Relaxed structures from a DFT study of interstitial H near the interface of Hf0.5Zr0.5O2/SiO2 on Si(001)

They can include metastable forms and reference structures, such as a clean host or a free molecule. Learned potentials proposed many of the starting structures, and made any amorphous part.

A periodic cell (H5Hf17O130Si122Zr16, charge -1), relaxed in r2SCAN:
290
Lattice="10.8885 0 0 0 10.8885 0 1.0861 -0.355 38.0228" pbc="T T T"
O 2.858 2.734 0.107
O 8.325 8.114 0.169
Si 4.033 3.861 0.293
Si 9.462 9.276 0.27
Si 1.599 1.741 0.427
Si 2.01 7.061 0.394
Si 4.104 9.404 0.416
Si 7.207 6.976 0.499
Si 7.516 1.807 0.578
Si 9.197 3.581 0.603
Si 2.84 0.069 1.627
Si 0.247 8.163 1.551
Si 8.491 0.03 1.721
Si 5.672 2.779 1.657
Si 3.022 5.465 1.727
Si 5.637 8.21 1.732
Si 8.32 5.39 1.788
Si 0.12 2.783 1.866
Si 4.257 1.413 3.009
Si 9.787 6.803 2.996
Si 1.536 9.549 3.009
Si 7.039 9.578 3.045
Si 1.594 4.147 3.108
Si 6.933 4.109 3.146
Si 4.343 6.818 3.113
Si 9.797 1.306 3.199
Si 5.624 0.027 4.374
Si 8.347 2.708 4.446
Si 0.21 5.49 4.432
Si 2.911 8.193 4.392
Si 8.422 8.188 4.373
Si 0.285 -0.017 4.511
Si 3.035 2.843 4.467
Si 5.68 5.511 4.494
Si 6.993 1.33 5.78
Si 1.651 1.419 5.78
Si 9.736 4.095 5.782
Si 1.53 6.864 5.78
Si 7.074 6.857 5.792
Si 4.285 9.55 5.77
Si 9.755 9.523 5.8
Si 4.438 4.272 6.012
Si 8.37 -0.011 7.121
Si 0.218 2.725 7.133
H 5.367 5.191 7.116
Si 5.657 8.185 7.134
Si 2.943 0.024 7.163
Si 5.677 2.662 7.164
Si 8.381 5.449 7.16
Si 2.839 5.518 7.158
Si 11.082 8.174 7.172
Si 4.317 1.358 8.54
Si 9.717 1.364 8.484
Si 1.54 4.121 8.506
Si 6.983 4.082 8.491
Si 4.294 6.793 8.481
Si 9.737 6.803 8.54
Si 1.571 9.531 8.511
Si 7.019 9.543 8.508
Si 11.056 -0.018 9.835
Si 2.958 2.79 9.839
Si 5.694 0.018 9.892
Si 8.353 2.72 9.855
Si 5.641 5.441 9.862
Si 11.089 5.447 9.906
Si 2.963 8.187 9.86
Si 8.359 8.173 9.886
Si 1.562 1.386 11.082
Si 9.683 4.083 11.218
Si 1.588 6.833 11.224
Si 6.978 6.809 11.234
Si 4.348 9.537 11.22
Si 7.037 1.365 11.293
Si 4.318 4.109 11.286
Si 9.703 9.538 11.274
Si 2.964 0.092 12.419
Si 11.066 2.66 12.451
Si 2.961 5.518 12.615
Si 8.333 5.461 12.591
Si 5.677 8.181 12.646
Si 11.108 8.177 12.591
Si 8.33 -0.035 12.71
Si 5.679 2.728 12.668
Si 1.533 4.044 13.733
Si 1.664 9.612 13.768
Si 4.282 1.314 13.946
Si 9.786 1.329 13.948
Si 9.729 6.817 13.947
Si 7.009 4.122 14.05
Si 4.251 6.918 14.063
Si 7 9.484 14.169
Si 2.631 2.518 15.082
Si 10.936 5.185 15.087
Si 0.561 0.194 15.188
Si 8.729 2.976 15.208
Si 3.278 8.774 15.237
Si 5.848 5.77 15.329
Si 5.092 10.4 15.257
Si 8.234 7.847 15.471
O 1.573 1.398 15.645
O 9.846 4.089 15.716
O 7.057 6.765 15.805
H 0.836 5.816 16.172
O 3.074 3.326 16.43
O 8.178 2.206 16.55
O 11.204 10.264 16.601
H 5.361 -0.058 16.662
O 5.102 5.419 16.744
O 2.493 8.655 16.715
O 8.908 8.113 16.965
Si 1.289 9.368 17.557
O 6.485 3.587 17.94
Si 7.862 2.742 18.038
Si 2.596 3.385 17.969
O 10.026 5.928 18.003
O 1.071 3.983 18.088
Si 5.304 4.672 18.146
Si 9.784 7.521 18.2
O 11.224 8.256 18.253
O 9.23 3.487 18.546
O 2.673 1.906 18.599
Si 10.508 4.512 18.645
O 3.824 4.215 18.666
O 1.972 10.258 18.732
O 7.445 1.537 19.009
O 5.916 5.61 19.323
Si 2.068 0.764 19.548
O 9 7.754 19.639
O 11.453 1.274 19.924
O 6.646 10.109 20.011
O 10.753 4.779 20.22
Si 7.523 0.576 20.288
O 9.116 0.267 20.471
Si 6.377 5.232 20.829
O 2.934 0.601 20.903
Si 10.381 1.04 21.082
O 7.833 4.597 21.099
Si 9.21 8.025 21.226
Hf 5.999 8.831 21.339
O 5.302 4.18 21.479
O 6.364 6.704 21.536
O 10.4 8.98 21.561
O 7.077 1.239 21.685
O 3.274 5.774 21.712
Zr 9.741 4.495 21.826
O 10.03 2.43 21.916
O 4.146 8.259 21.942
O 9.354 6.632 22.106
O 7.872 8.616 22.054
O 2.866 3.159 22.204
Si 3.907 4.379 22.238
O 1.552 7.686 22.2
O 11.022 0.298 22.379
Si 3.025 7.195 22.423
O 5.403 10.301 22.613
Hf 3.158 1.058 22.809
O 11.316 4.812 23.178
Zr 0.686 9.24 23.151
O 2.577 9.986 23.318
Zr 7.6 6.662 23.367
Hf 6.588 0.875 23.576
O 4.904 1.964 23.618
O 1.601 1.828 23.772
O 3.853 4.606 23.899
O 6.472 5.034 23.858
Hf 10.439 1.562 23.985
O 8.418 1.986 24.04
O 8.871 4.89 23.97
O 3.347 7.209 24.096
O 5.884 7.633 24.098
Hf 1.858 3.837 24.216
Zr 4.438 9.216 24.17
O 11.483 7.844 24.727
Zr 10.442 6.033 24.788
O 8.737 7.478 24.842
O 10.628 10.646 24.798
O 6.26 10.166 24.927
Hf 5.045 5.945 25.032
O 3.724 0.337 25.116
Zr 7.525 3.634 25.067
O 10.998 3.091 25.303
O 1.406 5.483 25.513
O 6.587 1.694 25.588
Zr 4.547 2.223 25.792
O 2.706 3.026 25.957
O 5.596 4.043 25.975
Hf 2.158 7.326 26.072
O 3.716 8.771 26.092
O 6.717 6.284 26.366
O 3.778 6.051 26.569
O 8.631 9.756 26.593
O 9.794 6.002 26.668
Zr 6.827 -0.243 26.815
Hf 8.309 7.592 26.847
Hf 10.534 10.448 26.847
O 1.465 0.793 26.919
O 1.272 9.128 26.935
O 8.006 3.755 26.972
Zr 3.029 10.478 26.975
O 9.938 1.478 27.115
Hf 0.928 2.731 27.21
O 4.724 0.881 27.408
O 6.517 8.799 27.626
Zr 6.501 4.93 27.949
O 1.895 6.876 28.109
O 9.96 7.927 28.116
O 7.295 1.14 28.248
O 10.397 3.93 28.268
O 2.244 3.763 28.394
Hf 8.885 2.514 28.467
O 4.906 3.649 28.484
Zr 3.357 5.472 28.565
O 8.025 6.182 28.613
Hf 9.957 5.866 28.837
O 5.215 6.402 28.924
O 10.609 10.341 28.938
O 2.775 9.71 28.961
Zr 11.712 8.518 29.066
Zr 5.615 1.882 29.278
O 0.907 1.87 29.427
O 7.297 3.473 29.476
Hf 5.774 8.331 29.466
O 5.419 10.472 29.725
O 3.729 1.5 29.956
O 11.078 6.928 30.205
Hf 2.349 2.955 30.287
O 9.256 1.885 30.356
O 2.912 5.087 30.455
O 7.381 8.197 30.458
Hf 3.616 10.363 30.603
Zr 10.885 0.492 30.678
O 9.544 4.686 30.804
O 4.415 8.471 30.971
O 0.899 9.364 30.985
O 5.83 2.526 31.327
Zr 7.914 3.259 31.499
O 1.97 0.867 31.683
O 1.036 3.685 31.722
Si 10.568 4.512 32.034
Si 7.709 8.413 32.025
O 7.069 4.971 32.147
O 3.483 3.357 32.162
Hf 11.164 7.868 32.244
O 2.394 7.216 32.34
O 9.172 7.855 32.284
O 9.875 0.123 32.391
O 7.465 9.965 32.38
Si 4.826 2.601 32.612
Zr 2.509 5.177 32.571
O 7.781 1.709 32.716
O 11.219 5.817 32.715
O 3.211 9.84 32.771
O 6.501 7.614 32.856
Si 8.394 0.254 33.023
O 4.278 1.107 32.975
O 4.731 5.958 33.045
Hf 4.056 7.958 33.047
Si 2.757 0.48 33.08
O 9.746 3.603 33.137
Si 6.379 5.96 33.19
O 5.438 3.329 33.934
O 11.191 8.735 34.017
O 1.932 0.779 34.397
O 2.436 5.227 34.523
O 8.231 0.069 34.638
O 7.195 5.842 34.591
Si 9.979 3.444 34.807
O 3.408 7.642 34.897
O 11.508 2.885 35.123
O 8.78 2.512 35.316
O 9.258 7.477 35.312
O 3.479 2.557 35.392
O 9.64 4.921 35.353
Si 1.954 1.96 35.529
Si 5.107 2.816 35.472
Si 2.44 6.485 35.549
Si 10.747 8.16 35.456
O 6.19 1.586 35.608
Si 8.491 6.069 35.564
Si 7.801 1.253 35.657
O 11.816 6.999 35.81
O 5.437 3.831 36.699
O 10.805 9.246 36.685
O 1.865 1.281 36.99
O 2.871 5.916 37
O 8.166 0.799 37.146
O 7.871 6.004 37.056
H 5.822 9.617 37.215
H 10.757 3.626 37.282
O 4.112 7.905 37.958

A periodic cell (H5Hf17O130Si122Zr16, net moment 1 μB), relaxed in r2SCAN:
290
Lattice="10.8885 0 0 0 10.8885 0 1.0861 -0.355 38.0228" pbc="T T T"
O 2.851 2.745 0.137
O 8.318 8.128 0.194
Si 4.029 3.873 0.282
Si 9.461 9.285 0.257
Si 1.59 1.746 0.411
Si 2.009 7.063 0.374
Si 4.107 9.401 0.409
Si 7.202 6.985 0.494
Si 7.51 1.816 0.567
Si 9.181 3.595 0.599
Si 0.247 8.165 1.533
Si 2.828 0.063 1.603
Si 5.675 2.805 1.648
Si 8.485 0.038 1.711
Si 3.026 5.478 1.722
Si 5.635 8.213 1.741
Si 0.101 2.78 1.849
Si 8.306 5.399 1.796
Si 4.274 1.392 2.959
Si 9.79 6.808 2.983
Si 1.532 9.547 2.996
Si 7.04 9.589 3.045
Si 1.561 4.168 3.071
Si 4.344 6.82 3.126
Si 9.783 1.312 3.194
Si 6.923 4.124 3.165
Si 5.636 0.055 4.374
Si 2.935 2.744 4.366
Si 8.347 2.724 4.444
Si 0.205 5.5 4.434
Si 2.914 8.206 4.386
Si 8.415 8.177 4.357
Si 0.258 -0.036 4.493
Si 5.64 5.491 4.544
Si 1.604 1.392 5.787
Si 6.975 1.389 5.792
Si 4.233 4.096 5.798
Si 9.722 4.113 5.786
Si 1.544 6.869 5.773
Si 7.061 6.872 5.801
Si 9.732 9.517 5.793
Si 4.279 9.587 5.751
Si 8.365 0.017 7.115
Si 0.209 2.741 7.134
Si 2.852 5.467 7.112
Si 5.684 8.27 7.111
Si 2.948 0.042 7.163
Si 5.632 2.761 7.153
Si 8.376 5.47 7.179
Si 11.085 8.178 7.167
H 5.403 5.743 7.533
Si 4.419 6.703 8.378
Si 4.322 1.391 8.532
Si 9.741 1.35 8.484
Si 1.553 4.116 8.509
Si 7.016 4.079 8.535
Si 9.748 6.815 8.545
Si 1.599 9.516 8.498
Si 7.043 9.572 8.522
Si 11.083 -0.034 9.84
Si 2.986 8.158 9.845
Si 5.703 0.04 9.884
Si 8.376 2.69 9.865
Si 2.964 2.791 9.851
Si 5.688 5.416 9.944
Si 11.098 5.447 9.9
Si 8.375 8.181 9.892
Si 1.575 1.378 11.087
Si 9.695 4.081 11.216
Si 1.609 6.817 11.218
Si 4.371 9.523 11.196
Si 7.043 1.36 11.308
Si 4.32 4.094 11.317
Si 7.011 6.826 11.264
Si 9.721 9.536 11.281
Si 2.976 0.071 12.41
Si 11.075 2.655 12.455
Si 2.97 5.516 12.631
Si 8.356 5.452 12.607
Si 11.13 8.172 12.589
Si 8.343 -0.039 12.718
Si 5.695 2.72 12.69
Si 5.692 8.191 12.657
Si 1.542 4.037 13.738
Si 1.682 9.603 13.768
Si 4.292 1.294 13.946
Si 9.798 1.325 13.952
Si 9.755 6.811 13.952
Si 7.023 4.116 14.064
Si 4.264 6.922 14.067
Si 7.015 9.485 14.183
Si 2.641 2.51 15.085
Si 10.955 5.179 15.102
Si 0.571 0.182 15.189
Si 8.743 2.965 15.224
Si 3.291 8.771 15.25
Si 5.858 5.77 15.336
Si 5.107 10.397 15.273
Si 8.255 7.846 15.477
O 1.58 1.389 15.633
O 9.859 4.084 15.711
O 7.076 6.762 15.788
H 0.863 5.809 16.178
O 3.082 3.319 16.425
O 8.197 2.188 16.555
O 11.214 10.248 16.591
H 5.374 -0.046 16.671
O 5.103 5.434 16.742
O 2.501 8.648 16.715
O 8.926 8.11 16.962
Si 1.297 9.362 17.566
O 6.501 3.6 17.892
Si 7.868 2.744 18.041
Si 2.604 3.381 17.971
O 10.037 5.922 17.99
O 1.08 3.982 18.078
Si 5.316 4.672 18.143
Si 9.794 7.513 18.207
O 11.235 8.248 18.251
O 9.239 3.486 18.536
O 2.679 1.9 18.59
Si 10.518 4.51 18.65
O 3.837 4.21 18.655
O 1.981 10.261 18.724
O 7.424 1.555 19.016
O 5.932 5.603 19.317
Si 2.075 0.765 19.553
O 9.004 7.748 19.633
O 0.571 1.273 19.919
O 6.645 10.113 20.004
O 10.761 4.782 20.218
Si 7.522 0.579 20.287
O 9.119 0.278 20.443
Si 6.384 5.234 20.83
O 2.943 0.6 20.901
Si 10.381 1.043 21.075
O 7.839 4.596 21.09
Si 9.213 8.028 21.224
Hf 6 8.838 21.341
O 5.305 4.183 21.473
O 6.37 6.709 21.527
O 10.407 8.982 21.541
O 7.087 1.235 21.688
O 3.278 5.774 21.705
Zr 9.744 4.498 21.83
O 10.031 2.434 21.905
O 4.148 8.26 21.932
O 7.877 8.622 22.048
O 9.356 6.635 22.101
O 2.873 3.159 22.198
Si 3.911 4.381 22.235
O 1.554 7.688 22.192
O 11.012 0.297 22.372
Si 3.026 7.196 22.416
O 5.4 10.308 22.612
Hf 3.164 1.06 22.812
Zr 0.687 9.24 23.142
O 11.319 4.816 23.174
O 2.575 9.988 23.312
Zr 7.603 6.668 23.366
Hf 6.59 0.876 23.58
O 4.909 1.97 23.618
O 1.6 1.83 23.763
O 3.854 4.609 23.894
O 6.475 5.04 23.853
Hf 10.439 1.564 23.98
O 8.42 1.992 24.036
O 8.873 4.893 23.962
O 3.349 7.212 24.09
O 5.885 7.639 24.09
Hf 1.86 3.84 24.212
Zr 4.437 9.219 24.167
O 11.485 7.845 24.719
Zr 10.443 6.035 24.787
O 8.74 7.481 24.839
O 10.629 10.649 24.793
O 6.257 10.168 24.926
Hf 5.046 5.95 25.026
O 3.721 0.343 25.107
Zr 7.527 3.638 25.063
O 10.998 3.095 25.297
O 1.407 5.485 25.51
O 6.59 1.696 25.588
Zr 4.549 2.229 25.791
O 2.706 3.029 25.952
O 5.597 4.048 25.969
Hf 2.157 7.329 26.066
O 3.715 8.775 26.087
O 6.716 6.288 26.361
O 3.778 6.055 26.565
O 8.63 9.758 26.589
O 9.793 6.003 26.666
Zr 6.827 -0.242 26.814
Hf 8.308 7.595 26.844
Hf 10.533 10.453 26.84
O 1.463 0.798 26.917
O 1.27 9.131 26.93
O 8.004 3.758 26.97
Zr 3.027 10.483 26.968
O 9.936 1.482 27.111
Hf 0.925 2.735 27.202
O 4.721 0.883 27.404
O 6.52 8.798 27.625
Zr 6.498 4.933 27.942
O 1.89 6.877 28.104
O 9.958 7.928 28.113
O 7.293 1.141 28.248
O 10.395 3.932 28.267
O 2.242 3.763 28.391
Hf 8.882 2.516 28.462
O 4.903 3.647 28.475
Zr 3.352 5.474 28.556
O 8.023 6.183 28.61
Hf 9.955 5.868 28.831
O 5.211 6.402 28.922
O 10.606 10.343 28.934
O 2.772 9.709 28.954
Zr 11.71 8.521 29.058
Zr 5.611 1.884 29.27
O 0.902 1.872 29.429
O 7.292 3.475 29.474
Hf 5.774 8.331 29.462
O 5.413 10.469 29.719
O 3.727 1.5 29.958
O 11.072 6.933 30.206
Hf 2.346 2.956 30.282
O 9.249 1.886 30.356
O 2.908 5.091 30.452
O 7.379 8.2 30.46
Hf 3.611 10.362 30.595
Zr 10.88 0.494 30.671
O 9.538 4.686 30.806
O 4.413 8.471 30.973
O 0.9 9.368 30.981
O 5.829 2.525 31.326
Zr 7.91 3.259 31.491
O 1.969 0.87 31.682
O 1.035 3.689 31.721
Si 10.566 4.515 32.031
Si 7.705 8.419 32.026
O 3.481 3.361 32.161
O 7.071 4.971 32.155
Hf 11.158 7.87 32.23
O 2.39 7.22 32.339
O 9.167 7.863 32.294
O 9.873 0.124 32.392
O 7.458 9.971 32.384
Si 4.823 2.604 32.607
Zr 2.506 5.182 32.558
O 7.781 1.718 32.727
O 11.214 5.821 32.714
O 3.212 9.845 32.774
O 6.498 7.618 32.859
Si 8.392 0.259 33.02
O 4.275 1.117 32.991
O 4.728 5.961 33.047
Hf 4.055 7.963 33.038
Si 2.756 0.484 33.075
O 9.749 3.606 33.142
Si 6.375 5.965 33.188
O 5.432 3.337 33.932
O 11.197 8.73 34.016
O 1.928 0.788 34.394
O 2.425 5.225 34.519
O 8.231 0.074 34.641
O 7.187 5.849 34.598
Si 9.976 3.451 34.802
O 3.406 7.643 34.899
O 11.501 2.893 35.141
O 8.781 2.521 35.331
O 9.257 7.482 35.327
O 3.476 2.563 35.41
O 9.636 4.925 35.362
Si 10.75 8.159 35.449
Si 1.95 1.968 35.519
Si 5.103 2.823 35.462
Si 2.437 6.485 35.536
Si 7.797 1.261 35.648
O 6.187 1.596 35.616
Si 8.487 6.074 35.559
O 11.818 7.006 35.831
O 5.429 3.837 36.699
O 10.799 9.252 36.682
O 1.86 1.286 36.987
O 2.873 5.911 36.994
O 8.151 0.807 37.148
O 7.869 6.011 37.06
H 5.843 9.619 37.222
H 10.752 3.665 37.293
O 4.119 7.904 37.955

A periodic cell (H5Hf17O130Si122Zr16, net moment 1 μB), relaxed in r2SCAN:
290
Lattice="10.8885 0 0 0 10.8885 0 1.0861 -0.355 38.0228" pbc="T T T"
O 2.852 2.743 0.14
O 8.315 8.132 0.197
Si 4.028 3.873 0.284
Si 9.461 9.286 0.258
Si 1.592 1.744 0.414
Si 2.01 7.066 0.375
Si 4.108 9.404 0.414
Si 7.206 6.982 0.495
Si 7.512 1.817 0.562
Si 9.187 3.595 0.597
Si 0.248 8.167 1.534
Si 2.83 0.066 1.613
Si 5.675 2.798 1.644
Si 8.487 0.043 1.713
Si 3.023 5.478 1.725
Si 5.636 8.207 1.738
Si 8.317 5.399 1.796
Si 0.102 2.778 1.853
Si 4.275 1.395 2.973
Si 9.799 6.809 2.988
Si 1.532 9.546 2.997
Si 7.032 9.594 3.035
Si 1.556 4.17 3.079
Si 4.341 6.822 3.126
Si 9.787 1.314 3.201
Si 6.932 4.112 3.152
Si 8.422 8.192 4.342
Si 5.629 0.042 4.381
Si 2.93 2.752 4.38
Si 2.913 8.206 4.387
Si 0.26 -0.036 4.498
Si 8.348 2.726 4.452
Si 0.208 5.506 4.453
Si 5.642 5.469 4.522
Si 7.04 6.885 5.746
Si 1.597 1.399 5.795
Si 6.985 1.365 5.785
Si 4.257 4.09 5.81
Si 9.716 4.121 5.792
Si 1.579 6.855 5.786
Si 9.741 9.508 5.799
Si 4.27 9.575 5.765
Si 8.367 0.002 7.122
Si 5.636 2.721 7.141
Si 11.09 2.755 7.146
Si 2.918 5.48 7.144
Si 5.658 8.213 7.119
Si 2.941 0.042 7.168
Si 0.224 8.172 7.165
Si 8.308 5.544 7.274
H 7.237 6.516 8.029
Si 4.322 1.376 8.54
Si 9.733 1.353 8.487
Si 6.995 4.024 8.542
Si 1.579 4.114 8.505
Si 4.322 6.807 8.492
Si 1.586 9.531 8.513
Si 7.041 9.536 8.507
Si 9.802 6.827 8.575
Si 11.071 -0.025 9.847
Si 5.709 0.016 9.878
Si 8.368 2.677 9.88
Si 2.968 2.783 9.856
Si 5.66 5.429 9.879
Si 11.129 5.437 9.91
Si 2.971 8.174 9.863
Si 8.392 8.179 9.897
Si 1.572 1.381 11.092
Si 9.694 4.083 11.213
Si 1.605 6.825 11.241
Si 7.005 6.809 11.233
Si 4.364 9.534 11.211
Si 7.034 1.347 11.314
Si 4.32 4.109 11.3
Si 9.713 9.546 11.293
Si 2.977 0.084 12.421
Si 11.07 2.656 12.456
Si 2.973 5.517 12.637
Si 8.348 5.459 12.597
Si 5.693 8.179 12.643
Si 11.121 8.177 12.597
Si 8.339 -0.037 12.73
Si 5.686 2.728 12.678
Si 1.537 4.04 13.738
Si 1.679 9.608 13.772
Si 4.291 1.309 13.952
Si 9.795 1.329 13.959
Si 9.745 6.815 13.951
Si 7.022 4.118 14.055
Si 4.268 6.922 14.069
Si 7.01 9.476 14.177
Si 2.637 2.515 15.089
Si 10.948 5.185 15.099
Si 0.57 0.185 15.192
Si 8.738 2.972 15.221
Si 3.29 8.774 15.248
Si 5.859 5.767 15.336
Si 5.105 10.399 15.265
Si 8.251 7.845 15.479
O 1.581 1.391 15.638
O 9.852 4.091 15.712
O 7.077 6.757 15.795
H 0.855 5.818 16.174
O 3.075 3.329 16.428
O 8.186 2.199 16.552
O 11.212 10.25 16.594
H 5.383 -0.055 16.665
O 5.104 5.425 16.741
O 2.501 8.65 16.715
O 8.924 8.114 16.962
Si 1.297 9.363 17.565
O 6.489 3.59 17.911
Si 7.863 2.743 18.042
Si 2.597 3.386 17.973
O 10.032 5.926 17.992
O 1.073 3.985 18.08
Si 5.311 4.672 18.147
Si 9.792 7.517 18.208
O 11.234 8.249 18.252
O 9.233 3.488 18.537
O 2.675 1.905 18.591
O 3.829 4.217 18.659
Si 10.512 4.513 18.65
O 1.982 10.262 18.724
O 7.435 1.542 19.01
O 5.928 5.606 19.318
Si 2.073 0.766 19.551
O 9.003 7.752 19.635
O 0.568 1.272 19.918
O 6.645 10.11 20.005
O 10.756 4.783 20.219
Si 7.522 0.576 20.287
O 9.118 0.272 20.453
Si 6.382 5.234 20.83
O 2.941 0.602 20.9
Si 10.381 1.042 21.077
O 7.837 4.595 21.091
Si 9.212 8.028 21.226
Hf 6 8.835 21.341
O 5.303 4.182 21.473
O 6.368 6.707 21.529
O 10.405 8.982 21.547
O 7.082 1.237 21.685
O 3.276 5.774 21.707
Zr 9.742 4.496 21.83
O 10.031 2.433 21.907
O 4.147 8.259 21.935
O 9.354 6.634 22.102
O 7.875 8.621 22.05
O 2.87 3.159 22.199
Si 3.909 4.38 22.235
O 1.553 7.687 22.194
O 11.018 0.298 22.374
Si 3.026 7.196 22.418
O 5.401 10.306 22.612
Hf 3.162 1.06 22.811
Zr 0.687 9.24 23.145
O 11.318 4.815 23.174
O 2.576 9.988 23.313
Zr 7.601 6.667 23.367
Hf 6.59 0.876 23.577
O 4.907 1.968 23.617
O 1.601 1.83 23.766
O 3.854 4.608 23.895
O 6.474 5.039 23.854
Hf 10.44 1.564 23.98
O 8.419 1.991 24.036
O 8.872 4.892 23.964
O 3.348 7.211 24.092
O 5.885 7.637 24.092
Hf 1.86 3.839 24.212
Zr 4.437 9.218 24.168
O 11.484 7.845 24.722
Zr 10.443 6.035 24.787
O 8.739 7.48 24.84
O 10.629 10.649 24.794
O 6.258 10.168 24.926
Hf 5.045 5.948 25.027
O 3.721 0.342 25.11
Zr 7.526 3.636 25.064
O 10.997 3.094 25.298
O 1.406 5.485 25.511
O 6.589 1.696 25.587
Zr 4.548 2.228 25.789
O 2.705 3.029 25.954
O 5.597 4.047 25.972
Hf 2.157 7.329 26.067
O 3.715 8.774 26.088
O 6.717 6.287 26.363
O 3.778 6.054 26.567
O 8.631 9.758 26.589
O 9.793 6.003 26.666
Zr 6.828 -0.242 26.813
Hf 8.309 7.594 26.844
Hf 10.533 10.452 26.841
O 1.463 0.797 26.919
O 1.27 9.131 26.931
O 8.004 3.757 26.971
Zr 3.028 10.482 26.969
O 9.937 1.481 27.112
Hf 0.925 2.735 27.203
O 4.722 0.884 27.405
O 6.52 8.799 27.625
Zr 6.499 4.933 27.943
O 1.889 6.876 28.105
O 9.959 7.928 28.114
O 7.293 1.141 28.248
O 10.395 3.931 28.268
O 2.242 3.763 28.393
Hf 8.883 2.515 28.462
O 4.903 3.649 28.479
Zr 3.353 5.474 28.558
O 8.024 6.182 28.611
Hf 9.956 5.868 28.831
O 5.211 6.403 28.923
O 10.607 10.343 28.936
O 2.773 9.708 28.955
Zr 11.71 8.52 29.059
Zr 5.612 1.883 29.27
O 0.904 1.871 29.431
O 7.292 3.474 29.475
Hf 5.775 8.331 29.462
O 5.413 10.468 29.72
O 3.728 1.499 29.96
O 11.072 6.933 30.207
Hf 2.347 2.955 30.282
O 9.249 1.885 30.357
O 2.91 5.09 30.454
O 7.38 8.198 30.46
Hf 3.611 10.361 30.596
Zr 10.881 0.494 30.672
O 9.539 4.686 30.807
O 4.415 8.47 30.973
O 0.902 9.367 30.982
O 5.83 2.525 31.328
Zr 7.911 3.259 31.491
O 1.97 0.869 31.685
O 1.036 3.688 31.722
Si 10.567 4.514 32.031
Si 7.706 8.418 32.025
O 3.482 3.361 32.163
O 7.073 4.97 32.157
Hf 11.16 7.869 32.23
O 2.391 7.219 32.34
O 9.169 7.863 32.295
O 9.874 0.124 32.393
O 7.459 9.971 32.383
Si 4.825 2.604 32.608
Zr 2.506 5.181 32.558
O 7.782 1.718 32.728
O 11.215 5.82 32.715
O 3.215 9.844 32.775
O 6.5 7.617 32.86
Si 8.392 0.258 33.019
O 4.276 1.117 32.994
O 4.73 5.96 33.049
Hf 4.057 7.962 33.037
Si 2.758 0.483 33.077
O 9.752 3.604 33.142
Si 6.377 5.964 33.19
O 5.434 3.336 33.934
O 11.199 8.729 34.017
O 1.932 0.785 34.397
O 2.427 5.225 34.521
O 8.231 0.072 34.639
O 7.19 5.849 34.599
Si 9.978 3.449 34.802
O 3.409 7.644 34.9
O 11.504 2.89 35.142
O 8.784 2.519 35.332
O 9.26 7.48 35.33
O 3.478 2.561 35.413
O 9.64 4.923 35.362
Si 10.753 8.159 35.45
Si 1.952 1.966 35.521
Si 5.104 2.822 35.464
Si 2.44 6.486 35.536
Si 7.8 1.259 35.647
O 6.19 1.596 35.62
Si 8.491 6.072 35.56
O 11.822 7.007 35.835
O 5.429 3.837 36.701
O 10.8 9.252 36.683
O 1.862 1.284 36.99
O 2.878 5.913 36.995
O 8.158 0.802 37.145
O 7.875 6.006 37.062
H 5.844 9.623 37.228
H 10.766 3.663 37.293
O 4.115 7.912 37.958
